Relaxed structures from a DFT study of the reaction O-SnMe(NMe2)2* + H2O → O-SnMe(NMe2)(OH)* + HNMe2 (co-reactant's ligand exchange; following O-H* + SnMe(NMe2)3 → O-SnMe(NMe2)2* + HNMe2; the grafted Sn is bonded to two O of the surface) on amorphous InGaZnO4 with 6.9 OH per nm²

They can include metastable forms and reference structures, such as a clean host or a free molecule. Learned potentials proposed many of the starting structures, and made any amorphous part.

A slab (C5Ga12H30In12N2O56SnZn12), relaxed in r2SCAN+rVV10 with the first 49 atoms held:
130
Lattice="10.829 0 0 0.3179 10.7511 0 0 0 30" pbc="T T F"
H 6.159 1.301 6.038
H 9.985 6.903 6
O 6.706 1.677 6.732
H 1.832 8.44 6.737
O 10.09 6.826 6.95
O 8.868 9.608 7.05
H 6.772 5.285 7.134
O 2.513 8.651 7.381
H 3.297 10.146 7.561
Zn 3.717 7.121 7.902
Zn 6.086 3.032 8.03
O 6.423 4.947 7.963
O 2.601 5.678 8.016
In 7.698 0.346 8.124
Zn 0.766 6.134 8.088
Ga 9.493 8.29 8.071
O 3.888 10.652 8.162
O 5.386 7.717 8.442
O 4.489 2.702 9.114
O 0.259 7.92 9.051
O 1.716 3.176 9.243
Zn 1.709 9.127 9.236
Ga 4.83 9.322 9.173
O 7.258 2.042 9.269
In 2.622 1.39 9.402
H 9.552 5.044 9.396
O 10.501 5.272 9.447
O 8.415 7.617 9.45
O 6.345 10.305 9.376
In 3.377 4.463 9.578
In 6.727 6.307 9.645
O 9.246 10.39 9.787
O 0.994 0.127 9.881
O 3.435 8.628 10.243
In 5.629 1.426 10.6
O 8.09 4.944 10.619
O 4.987 5.459 10.582
Ga 10.218 0.599 10.681
O 9.913 2.411 10.734
Zn 8.079 2.971 10.749
In 10.23 7.105 10.838
In 7.68 9.351 10.783
In 0.573 3.853 10.89
O 3.678 0.929 11.12
O 2.184 5.177 11.183
Zn 4.381 7.154 11.381
O 6.286 7.765 11.385
O 6.467 2.804 11.964
Zn 2.419 8.978 11.968
O 0.553 8.522 11.874
O 6.569 0.064 11.978
O 1.529 2.322 12.097
O 10.387 5.544 12.2
Zn 5.667 4.558 12.294
Ga 8.669 4.991 12.428
O 9.958 0.34 12.529
O 8.751 8.321 12.491
Ga 2.883 1.189 12.874
O 3.325 7.328 12.908
Ga 7.087 7.551 13.059
Ga 10.284 9.337 13.107
O 8.907 3.322 13.192
O 7.177 5.725 13.227
In 2.341 5.43 13.26
O 3.039 10.111 13.327
In 10.753 2.18 13.447
In 6.52 1.244 13.611
O 4.292 4.623 13.686
O 4.437 1.658 13.889
Zn 4.089 8.626 14.178
O 6.01 8.384 14.267
O 0.964 4.055 14.407
O 1.611 1.348 14.487
O 1.185 6.646 14.612
Ga 4.709 3.238 14.809
O 10.749 9.591 14.876
O 6.596 2.911 15.014
Ga 8.383 3.388 14.984
O 7.733 10.721 15.043
H 1.72 7.263 15.151
Zn 1.854 10.32 15.238
O 9.692 2.127 15.429
O 9.071 5.016 15.529
H 6.019 5.913 15.482
Ga 0.178 5.344 15.569
Zn 9.203 0.317 15.715
O 2.875 8.713 15.724
Ga 6.927 9.189 15.669
O 8.266 7.951 15.982
In 1.487 2.622 16.12
O 3.578 3.238 16.286
O 6.284 5.775 16.402
Zn 10.161 8.44 16.356
H 3.385 8.769 16.542
Ga 8.069 6.216 16.552
H 3.576 4.142 16.706
O 10.617 6.699 16.922
O 1.382 0.719 17.044
O 5.726 9.41 17.015
O 0.699 4.284 17.093
O 3.611 5.735 17.155
H 4.559 5.975 17.164
H 5.541 10.341 17.17
O 9.924 10.126 17.41
H 0.598 0.494 17.563
H 1.558 8.078 17.857
H 3.182 6.01 17.98
H 9.2 10.109 18.042
H 7.827 3.871 18.37
N 8.498 5.871 18.452
Sn 10.78 5.47 18.563
H 6.593 5.032 18.872
H 8.921 7.887 18.918
C 1.667 8.013 18.938
C 7.654 4.776 18.956
H 7.22 7.441 19.138
C 8.252 7.088 19.249
H 2.693 8.319 19.187
N 1.436 6.648 19.392
H 0.992 8.748 19.404
H 9.974 3.093 19.573
C 10.592 3.875 20.01
H 7.881 4.56 20.004
H 0.766 3.481 20.173
H 8.439 6.899 20.313
C 1.672 6.539 20.821
H 10.166 4.196 20.96
H 2.717 6.784 21.052
H 1.489 5.523 21.174
H 1.046 7.225 21.414

A slab (C5Ga12H30In12N2O56SnZn12), relaxed in r2SCAN+rVV10 with the first 49 atoms held:
130
Lattice="10.829 0 0 0.3179 10.7511 0 0 0 30" pbc="T T F"
H 6.159 1.301 6.038
H 9.985 6.903 6
O 6.706 1.677 6.732
H 1.832 8.44 6.737
O 10.09 6.826 6.95
O 8.868 9.608 7.05
H 6.772 5.285 7.134
O 2.513 8.651 7.381
H 3.297 10.146 7.561
Zn 3.717 7.121 7.902
Zn 6.086 3.032 8.03
O 6.423 4.947 7.963
O 2.601 5.678 8.016
In 7.698 0.346 8.124
Zn 0.766 6.134 8.088
Ga 9.493 8.29 8.071
O 3.888 10.652 8.162
O 5.386 7.717 8.442
O 4.489 2.702 9.114
O 0.259 7.92 9.051
O 1.716 3.176 9.243
Zn 1.709 9.127 9.236
Ga 4.83 9.322 9.173
O 7.258 2.042 9.269
In 2.622 1.39 9.402
H 9.552 5.044 9.396
O 10.501 5.272 9.447
O 8.415 7.617 9.45
O 6.345 10.305 9.376
In 3.377 4.463 9.578
In 6.727 6.307 9.645
O 9.246 10.39 9.787
O 0.994 0.127 9.881
O 3.435 8.628 10.243
In 5.629 1.426 10.6
O 8.09 4.944 10.619
O 4.987 5.459 10.582
Ga 10.218 0.599 10.681
O 9.913 2.411 10.734
Zn 8.079 2.971 10.749
In 10.23 7.105 10.838
In 7.68 9.351 10.783
In 0.573 3.853 10.89
O 3.678 0.929 11.12
O 2.184 5.177 11.183
Zn 4.381 7.154 11.381
O 6.286 7.765 11.385
O 6.467 2.804 11.964
Zn 2.419 8.978 11.968
O 0.558 8.514 11.88
O 6.573 0.068 11.976
O 1.533 2.324 12.097
O 10.385 5.544 12.2
Zn 5.663 4.552 12.276
Ga 8.67 4.985 12.431
O 9.973 0.337 12.533
O 8.759 8.323 12.484
Ga 2.884 1.193 12.88
O 3.323 7.328 12.913
Ga 7.096 7.56 13.054
Ga 10.294 9.335 13.115
O 8.907 3.31 13.184
O 7.176 5.732 13.221
In 2.341 5.425 13.26
O 3.026 10.111 13.337
In 10.764 2.183 13.454
In 6.521 1.245 13.61
O 4.297 4.621 13.667
O 4.438 1.663 13.894
O 6.013 8.434 14.222
Zn 4.092 8.633 14.171
O 0.969 4.068 14.402
O 1.622 1.357 14.497
O 1.202 6.64 14.643
Ga 4.714 3.249 14.807
O 10.769 9.567 14.887
O 6.598 2.907 15.008
Ga 8.389 3.369 14.98
O 7.754 10.741 15.044
H 6.181 5.75 15.134
H 1.686 7.316 15.148
Zn 1.868 10.312 15.242
O 9.703 2.12 15.43
O 9.079 5 15.5
Ga 0.182 5.339 15.59
Ga 6.926 9.212 15.636
Zn 9.228 0.306 15.725
O 2.943 8.712 15.786
O 8.262 7.965 15.915
In 1.495 2.629 16.136
O 6.291 5.748 16.096
O 3.571 3.309 16.275
Zn 10.15 8.42 16.381
Ga 8.036 6.224 16.452
H 3.531 8.932 16.526
H 3.557 4.242 16.624
H 4.746 5.979 16.718
H 3.324 6.629 16.716
O 10.543 6.66 16.945
O 5.67 9.427 16.936
O 1.417 0.711 17.033
O 3.816 5.865 17.043
O 0.709 4.292 17.102
H 5.598 10.345 17.214
O 9.957 10.111 17.409
H 0.661 0.472 17.587
H 9.286 10.112 18.096
H 7.51 3.917 18.225
H 1.272 7.97 18.268
N 8.295 5.877 18.363
Sn 10.524 5.358 18.561
H 6.327 5.146 18.685
C 7.365 4.826 18.813
H 8.784 7.87 18.862
H 7.047 7.496 18.972
H 9.696 2.84 19.101
C 8.057 7.108 19.145
H 2.575 7.436 19.335
C 1.511 7.718 19.3
C 10.196 3.574 19.733
N 0.65 6.657 19.786
H 7.531 4.588 19.868
H 1.387 8.625 19.908
H 0.353 3.194 20.002
H 8.18 6.911 20.216
H 9.611 3.742 20.635
C 0.997 6.253 21.131
H 2.041 5.913 21.215
H 0.354 5.442 21.478
H 0.873 7.092 21.83

A slab (C3Ga12H23In12NO56SnZn12), relaxed in r2SCAN+rVV10 with the first 49 atoms held:
120
Lattice="10.829 0 0 0.3179 10.7511 0 0 0 30" pbc="T T F"
H 6.159 1.301 6.038
H 9.985 6.903 6
O 6.706 1.677 6.732
H 1.832 8.44 6.737
O 10.09 6.826 6.95
O 8.868 9.608 7.05
H 6.772 5.285 7.134
O 2.513 8.651 7.381
H 3.297 10.146 7.561
Zn 3.717 7.121 7.902
Zn 6.086 3.032 8.03
O 6.423 4.947 7.963
O 2.601 5.678 8.016
In 7.698 0.346 8.124
Zn 0.766 6.134 8.088
Ga 9.493 8.29 8.071
O 3.888 10.652 8.162
O 5.386 7.717 8.442
O 4.489 2.702 9.114
O 0.259 7.92 9.051
O 1.716 3.176 9.243
Zn 1.709 9.127 9.236
Ga 4.83 9.322 9.173
O 7.258 2.042 9.269
In 2.622 1.39 9.402
H 9.552 5.044 9.396
O 10.501 5.272 9.447
O 8.415 7.617 9.45
O 6.345 10.305 9.376
In 3.377 4.463 9.578
In 6.727 6.307 9.645
O 9.246 10.39 9.787
O 0.994 0.127 9.881
O 3.435 8.628 10.243
In 5.629 1.426 10.6
O 8.09 4.944 10.619
O 4.987 5.459 10.582
Ga 10.218 0.599 10.681
O 9.913 2.411 10.734
Zn 8.079 2.971 10.749
In 10.23 7.105 10.838
In 7.68 9.351 10.783
In 0.573 3.853 10.89
O 3.678 0.929 11.12
O 2.184 5.177 11.183
Zn 4.381 7.154 11.381
O 6.286 7.765 11.385
O 6.467 2.804 11.964
Zn 2.419 8.978 11.968
O 0.559 8.506 11.883
O 6.573 0.071 11.97
O 1.538 2.337 12.107
O 10.386 5.537 12.203
Zn 5.669 4.561 12.276
Ga 8.673 4.968 12.444
O 9.981 0.33 12.534
O 8.758 8.321 12.469
Ga 2.894 1.202 12.883
O 3.312 7.328 12.903
Ga 7.101 7.56 13.058
Ga 10.285 9.324 13.11
O 8.911 3.303 13.231
O 7.186 5.733 13.22
In 2.33 5.435 13.26
O 3.023 10.122 13.328
In 10.758 2.178 13.442
In 6.521 1.248 13.601
O 4.302 4.646 13.679
O 4.44 1.7 13.896
O 5.979 8.445 14.194
Zn 4.069 8.638 14.167
O 0.96 4.08 14.418
O 1.613 1.344 14.492
O 1.252 6.644 14.708
Ga 4.774 3.287 14.814
O 10.736 9.508 14.89
O 6.622 2.867 15.028
Ga 8.41 3.336 15.049
O 7.774 10.721 14.996
H 5.722 5.842 15.111
H 1.764 7.311 15.212
Zn 1.822 10.296 15.231
O 9.738 2.08 15.456
O 9.04 4.995 15.553
Ga 0.212 5.36 15.619
Ga 6.93 9.21 15.589
Zn 9.236 0.259 15.72
O 8.187 7.849 15.729
O 2.875 8.699 15.73
O 6.007 5.619 16.007
In 1.462 2.603 16.119
O 3.593 3.248 16.277
Ga 7.731 6.151 16.272
Zn 10.055 8.293 16.333
H 3.375 8.783 16.552
H 3.687 4.043 16.817
O 1.368 0.685 17.02
O 10.528 6.591 17.028
O 5.797 9.397 16.994
O 0.701 4.235 17.127
H 5.684 10.322 17.234
O 9.84 9.985 17.373
H 9.528 2.702 17.518
H 0.645 0.448 17.614
H 9.145 10.036 18.035
O 8.996 3.282 18.08
N 7.977 5.966 18.227
H 6.818 4.199 18.279
Sn 9.987 5.02 18.28
H 8.896 7.829 18.627
H 5.945 5.68 18.739
H 7.121 7.86 18.705
C 6.895 5.144 18.81
C 8.013 7.265 18.928
H 7.105 4.937 19.864
H 8.065 7.104 20.01
C 10.716 5.374 20.249
H 0.791 4.786 20.389
H 10.947 6.431 20.364
H 9.969 5.074 20.982

A slab (C3Ga12H23In12NO56SnZn12), relaxed in r2SCAN+rVV10 with the first 49 atoms held:
120
Lattice="10.829 0 0 0.3179 10.7511 0 0 0 30" pbc="T T F"
H 6.159 1.301 6.038
H 9.985 6.903 6
O 6.706 1.677 6.732
H 1.832 8.44 6.737
O 10.09 6.826 6.95
O 8.868 9.608 7.05
H 6.772 5.285 7.134
O 2.513 8.651 7.381
H 3.297 10.146 7.561
Zn 3.717 7.121 7.902
Zn 6.086 3.032 8.03
O 6.423 4.947 7.963
O 2.601 5.678 8.016
In 7.698 0.346 8.124
Zn 0.766 6.134 8.088
Ga 9.493 8.29 8.071
O 3.888 10.652 8.162
O 5.386 7.717 8.442
O 4.489 2.702 9.114
O 0.259 7.92 9.051
O 1.716 3.176 9.243
Zn 1.709 9.127 9.236
Ga 4.83 9.322 9.173
O 7.258 2.042 9.269
In 2.622 1.39 9.402
H 9.552 5.044 9.396
O 10.501 5.272 9.447
O 8.415 7.617 9.45
O 6.345 10.305 9.376
In 3.377 4.463 9.578
In 6.727 6.307 9.645
O 9.246 10.39 9.787
O 0.994 0.127 9.881
O 3.435 8.628 10.243
In 5.629 1.426 10.6
O 8.09 4.944 10.619
O 4.987 5.459 10.582
Ga 10.218 0.599 10.681
O 9.913 2.411 10.734
Zn 8.079 2.971 10.749
In 10.23 7.105 10.838
In 7.68 9.351 10.783
In 0.573 3.853 10.89
O 3.678 0.929 11.12
O 2.184 5.177 11.183
Zn 4.381 7.154 11.381
O 6.286 7.765 11.385
O 6.467 2.804 11.964
Zn 2.419 8.978 11.968
O 0.571 8.489 11.882
O 6.6 0.089 11.97
O 1.54 2.337 12.099
O 10.37 5.519 12.202
Zn 5.673 4.565 12.274
O 9.987 0.315 12.528
Ga 8.667 4.925 12.484
O 8.769 8.318 12.454
Ga 2.908 1.204 12.885
O 3.318 7.319 12.907
Ga 7.111 7.57 13.049
Ga 10.293 9.311 13.098
O 7.18 5.744 13.223
O 8.88 3.274 13.313
In 2.342 5.429 13.258
O 3.036 10.114 13.325
In 10.745 2.175 13.414
In 6.583 1.309 13.586
O 4.308 4.633 13.679
O 4.467 1.692 13.89
O 5.99 8.493 14.159
Zn 4.083 8.631 14.159
O 0.977 4.089 14.409
O 1.627 1.335 14.465
O 1.262 6.654 14.712
Ga 4.775 3.27 14.823
O 10.764 9.473 14.876
O 7.502 0.01 14.972
H 5.596 5.8 14.975
O 6.63 2.89 15.059
Ga 8.45 3.307 15.228
H 1.778 7.317 15.218
Zn 1.851 10.284 15.197
O 9.832 2.028 15.428
O 9.038 5.078 15.437
Ga 6.946 9.266 15.54
Ga 0.204 5.37 15.58
O 8.187 7.878 15.638
Zn 9.294 0.221 15.683
O 2.892 8.684 15.727
O 5.901 5.691 15.886
In 1.412 2.578 16.088
Ga 7.638 6.183 16.077
O 3.552 3.249 16.264
Zn 10.046 8.262 16.303
H 3.381 8.77 16.553
H 3.635 4.057 16.785
O 1.388 0.658 17.003
O 10.512 6.572 17.042
O 5.869 9.446 16.99
O 0.559 4.171 17.096
H 5.692 10.372 17.179
O 9.813 9.952 17.361
H 9.233 2.551 17.452
O 8.64 3.315 17.47
H 0.679 0.399 17.603
H 9.057 9.974 17.954
H 6.567 4.261 18.055
Sn 9.77 4.958 18.09
N 7.824 5.966 18.053
H 8.824 7.773 18.522
C 6.706 5.179 18.617
H 5.787 5.768 18.571
H 7.05 7.883 18.567
C 7.91 7.242 18.79
H 6.912 4.93 19.664
H 7.933 7.048 19.869
C 10.274 4.877 20.161
H 0.249 4.156 20.291
H 10.615 5.861 20.48
H 9.409 4.578 20.749

A slab (C3Ga12H23In12NO56SnZn12), relaxed in r2SCAN+rVV10 with the first 49 atoms held:
120
Lattice="10.829 0 0 0.3179 10.7511 0 0 0 30" pbc="T T F"
H 6.159 1.301 6.038
H 9.985 6.903 6
O 6.706 1.677 6.732
H 1.832 8.44 6.737
O 10.09 6.826 6.95
O 8.868 9.608 7.05
H 6.772 5.285 7.134
O 2.513 8.651 7.381
H 3.297 10.146 7.561
Zn 3.717 7.121 7.902
Zn 6.086 3.032 8.03
O 6.423 4.947 7.963
O 2.601 5.678 8.016
In 7.698 0.346 8.124
Zn 0.766 6.134 8.088
Ga 9.493 8.29 8.071
O 3.888 10.652 8.162
O 5.386 7.717 8.442
O 4.489 2.702 9.114
O 0.259 7.92 9.051
O 1.716 3.176 9.243
Zn 1.709 9.127 9.236
Ga 4.83 9.322 9.173
O 7.258 2.042 9.269
In 2.622 1.39 9.402
H 9.552 5.044 9.396
O 10.501 5.272 9.447
O 8.415 7.617 9.45
O 6.345 10.305 9.376
In 3.377 4.463 9.578
In 6.727 6.307 9.645
O 9.246 10.39 9.787
O 0.994 0.127 9.881
O 3.435 8.628 10.243
In 5.629 1.426 10.6
O 8.09 4.944 10.619
O 4.987 5.459 10.582
Ga 10.218 0.599 10.681
O 9.913 2.411 10.734
Zn 8.079 2.971 10.749
In 10.23 7.105 10.838
In 7.68 9.351 10.783
In 0.573 3.853 10.89
O 3.678 0.929 11.12
O 2.184 5.177 11.183
Zn 4.381 7.154 11.381
O 6.286 7.765 11.385
O 6.467 2.804 11.964
Zn 2.419 8.978 11.968
O 0.562 8.505 11.881
O 6.589 0.079 11.975
O 1.53 2.333 12.103
O 10.387 5.539 12.203
Zn 5.672 4.56 12.279
Ga 8.673 4.972 12.441
O 9.975 0.331 12.532
O 8.763 8.321 12.457
Ga 2.882 1.201 12.874
O 3.314 7.332 12.906
Ga 7.109 7.561 13.059
Ga 10.287 9.324 13.103
O 8.911 3.309 13.226
O 7.185 5.733 13.225
In 2.331 5.44 13.258
O 3.011 10.126 13.326
In 10.75 2.177 13.444
In 6.504 1.235 13.62
O 4.302 4.653 13.685
O 4.428 1.693 13.885
O 5.984 8.482 14.158
Zn 4.072 8.65 14.164
O 0.959 4.081 14.413
O 1.609 1.354 14.489
O 1.252 6.65 14.703
Ga 4.746 3.271 14.8
O 10.73 9.531 14.881
O 6.604 2.899 15.01
Ga 8.398 3.34 15.037
O 7.7 10.735 15.088
H 5.773 5.88 15.156
H 1.768 7.307 15.214
Zn 1.807 10.304 15.217
O 9.711 2.073 15.452
O 9.048 4.983 15.563
Ga 0.217 5.356 15.614
O 8.257 7.843 15.63
Ga 6.931 9.165 15.603
Zn 9.2 0.259 15.736
O 2.882 8.723 15.735
In 1.462 2.597 16.125
O 6.032 5.786 16.083
O 3.583 3.249 16.272
Ga 7.803 6.187 16.295
Zn 10.089 8.299 16.315
H 3.364 8.881 16.556
H 3.68 4.038 16.818
O 1.339 0.68 17.011
O 10.546 6.593 17.018
O 5.819 9.052 17.037
O 0.726 4.242 17.123
H 5.548 8.124 17.067
O 9.835 9.975 17.373
H 9.535 2.718 17.548
H 0.617 0.446 17.608
H 9.139 10.01 18.034
O 9.037 3.3 18.137
H 6.85 4.268 18.308
Sn 10.041 5.03 18.302
N 8.048 6.01 18.253
H 9.032 7.837 18.668
C 6.956 5.207 18.844
H 6.015 5.762 18.794
H 7.262 7.926 18.779
C 8.136 7.296 18.974
H 7.177 4.986 19.894
H 8.201 7.115 20.052
C 10.807 5.402 20.253
H 0.237 6.455 20.346
H 0.87 4.793 20.39
H 10.064 5.133 21.002

A slab (C3Ga12H23In12NO56SnZn12), relaxed in r2SCAN+rVV10 with the first 49 atoms held:
120
Lattice="10.829 0 0 0.3179 10.7511 0 0 0 30" pbc="T T F"
H 6.159 1.301 6.038
H 9.985 6.903 6
O 6.706 1.677 6.732
H 1.832 8.44 6.737
O 10.09 6.826 6.95
O 8.868 9.608 7.05
H 6.772 5.285 7.134
O 2.513 8.651 7.381
H 3.297 10.146 7.561
Zn 3.717 7.121 7.902
Zn 6.086 3.032 8.03
O 6.423 4.947 7.963
O 2.601 5.678 8.016
In 7.698 0.346 8.124
Zn 0.766 6.134 8.088
Ga 9.493 8.29 8.071
O 3.888 10.652 8.162
O 5.386 7.717 8.442
O 4.489 2.702 9.114
O 0.259 7.92 9.051
O 1.716 3.176 9.243
Zn 1.709 9.127 9.236
Ga 4.83 9.322 9.173
O 7.258 2.042 9.269
In 2.622 1.39 9.402
H 9.552 5.044 9.396
O 10.501 5.272 9.447
O 8.415 7.617 9.45
O 6.345 10.305 9.376
In 3.377 4.463 9.578
In 6.727 6.307 9.645
O 9.246 10.39 9.787
O 0.994 0.127 9.881
O 3.435 8.628 10.243
In 5.629 1.426 10.6
O 8.09 4.944 10.619
O 4.987 5.459 10.582
Ga 10.218 0.599 10.681
O 9.913 2.411 10.734
Zn 8.079 2.971 10.749
In 10.23 7.105 10.838
In 7.68 9.351 10.783
In 0.573 3.853 10.89
O 3.678 0.929 11.12
O 2.184 5.177 11.183
Zn 4.381 7.154 11.381
O 6.286 7.765 11.385
O 6.467 2.804 11.964
Zn 2.419 8.978 11.968
O 0.554 8.514 11.882
O 6.566 0.064 11.974
O 1.539 2.334 12.106
O 10.393 5.542 12.2
Zn 5.668 4.56 12.284
Ga 8.676 4.984 12.429
O 9.974 0.334 12.532
O 8.753 8.321 12.482
Ga 2.89 1.198 12.884
O 3.315 7.329 12.905
Ga 7.092 7.553 13.057
Ga 10.284 9.331 13.114
O 8.916 3.311 13.188
O 7.187 5.727 13.22
In 2.326 5.432 13.261
O 3.027 10.12 13.328
In 10.764 2.176 13.445
In 6.511 1.232 13.609
O 4.297 4.643 13.685
O 4.438 1.689 13.896
O 5.987 8.402 14.23
Zn 4.071 8.636 14.175
O 0.95 4.069 14.424
O 1.617 1.353 14.503
O 1.217 6.64 14.664
Ga 4.757 3.275 14.809
O 10.732 9.548 14.891
O 6.618 2.873 15.019
Ga 8.402 3.358 14.982
O 7.75 10.708 15.021
H 1.724 7.3 15.178
Zn 1.829 10.312 15.246
H 5.824 5.909 15.278
O 9.713 2.103 15.435
O 9.064 4.982 15.55
Ga 0.184 5.359 15.616
Ga 6.915 9.192 15.632
Zn 9.214 0.291 15.726
O 2.87 8.709 15.735
O 8.205 7.881 15.872
In 1.43 2.621 16.135
O 6.13 5.624 16.149
O 3.585 3.24 16.278
Ga 7.863 6.152 16.392
Zn 10.086 8.37 16.362
H 3.386 8.797 16.547
H 3.684 4.029 16.825
O 1.352 0.709 17.035
O 10.592 6.665 16.985
O 5.718 9.421 16.974
O 0.721 4.294 17.131
H 5.593 10.351 17.183
O 9.867 10.056 17.403
H 0.609 0.477 17.608
H 9.169 10.064 18.063
H 7.473 3.839 18.189
N 8.205 5.822 18.307
Sn 10.397 5.315 18.533
H 6.266 5.042 18.657
C 7.311 4.746 18.776
H 8.647 7.83 18.796
H 6.927 7.41 18.928
C 7.946 7.048 19.094
H 9.642 2.797 19.256
H 0.722 7.336 19.383
C 10.178 3.585 19.783
H 7.499 4.517 19.829
O 0.399 6.55 19.834
H 0.361 3.248 20.002
H 8.088 6.857 20.162
H 9.668 3.834 20.712

A slab (C3Ga12H23In12NO56SnZn12), relaxed in r2SCAN+rVV10 with the first 49 atoms held:
120
Lattice="10.829 0 0 0.3179 10.7511 0 0 0 30" pbc="T T F"
H 6.159 1.301 6.038
H 9.985 6.903 6
O 6.706 1.677 6.732
H 1.832 8.44 6.737
O 10.09 6.826 6.95
O 8.868 9.608 7.05
H 6.772 5.285 7.134
O 2.513 8.651 7.381
H 3.297 10.146 7.561
Zn 3.717 7.121 7.902
Zn 6.086 3.032 8.03
O 6.423 4.947 7.963
O 2.601 5.678 8.016
In 7.698 0.346 8.124
Zn 0.766 6.134 8.088
Ga 9.493 8.29 8.071
O 3.888 10.652 8.162
O 5.386 7.717 8.442
O 4.489 2.702 9.114
O 0.259 7.92 9.051
O 1.716 3.176 9.243
Zn 1.709 9.127 9.236
Ga 4.83 9.322 9.173
O 7.258 2.042 9.269
In 2.622 1.39 9.402
H 9.552 5.044 9.396
O 10.501 5.272 9.447
O 8.415 7.617 9.45
O 6.345 10.305 9.376
In 3.377 4.463 9.578
In 6.727 6.307 9.645
O 9.246 10.39 9.787
O 0.994 0.127 9.881
O 3.435 8.628 10.243
In 5.629 1.426 10.6
O 8.09 4.944 10.619
O 4.987 5.459 10.582
Ga 10.218 0.599 10.681
O 9.913 2.411 10.734
Zn 8.079 2.971 10.749
In 10.23 7.105 10.838
In 7.68 9.351 10.783
In 0.573 3.853 10.89
O 3.678 0.929 11.12
O 2.184 5.177 11.183
Zn 4.381 7.154 11.381
O 6.286 7.765 11.385
O 6.467 2.804 11.964
Zn 2.419 8.978 11.968
O 0.555 8.513 11.881
O 6.568 0.066 11.972
O 1.539 2.334 12.106
O 10.391 5.542 12.201
Zn 5.667 4.559 12.284
Ga 8.675 4.984 12.429
O 9.974 0.334 12.532
O 8.755 8.322 12.478
Ga 2.89 1.198 12.883
O 3.314 7.327 12.905
Ga 7.095 7.556 13.059
Ga 10.285 9.33 13.112
O 8.916 3.314 13.196
O 7.188 5.73 13.224
In 2.325 5.433 13.262
O 3.024 10.12 13.329
In 10.762 2.175 13.445
In 6.514 1.234 13.608
O 4.298 4.642 13.686
O 4.439 1.688 13.893
O 5.986 8.422 14.219
Zn 4.071 8.636 14.173
O 0.948 4.072 14.42
O 1.617 1.353 14.502
O 1.221 6.642 14.673
Ga 4.756 3.271 14.81
O 10.737 9.541 14.889
O 6.618 2.871 15.021
Ga 8.403 3.351 14.992
O 7.76 10.713 15.015
H 5.821 5.871 15.234
H 1.731 7.303 15.183
Zn 1.829 10.31 15.242
O 9.718 2.098 15.437
O 9.062 4.963 15.591
Ga 0.196 5.358 15.623
Ga 6.929 9.194 15.618
Zn 9.224 0.285 15.727
O 2.872 8.706 15.733
O 8.213 7.865 15.805
In 1.431 2.617 16.135
O 6.11 5.626 16.123
O 3.586 3.234 16.279
Zn 10.085 8.351 16.347
Ga 7.84 6.157 16.372
H 3.375 8.783 16.553
H 3.679 4.026 16.822
O 1.351 0.702 17.033
O 10.585 6.652 17
O 5.772 9.4 16.999
O 0.743 4.293 17.129
H 5.64 10.328 17.216
O 9.852 10.034 17.395
H 0.616 0.471 17.616
H 9.145 10.045 18.045
H 7.282 3.98 18.307
N 8.158 5.909 18.302
Sn 10.316 5.251 18.494
H 6.169 5.295 18.7
H 8.776 7.887 18.709
C 7.191 4.931 18.836
H 7.022 7.633 18.838
H 9.468 2.7 18.881
C 8.004 7.187 19.032
C 9.96 3.412 19.544
H 0.698 7.158 19.501
H 0.116 3.031 19.812
H 7.365 4.758 19.901
O 0.327 6.361 19.892
H 8.123 7.03 20.107
H 9.367 3.562 20.444
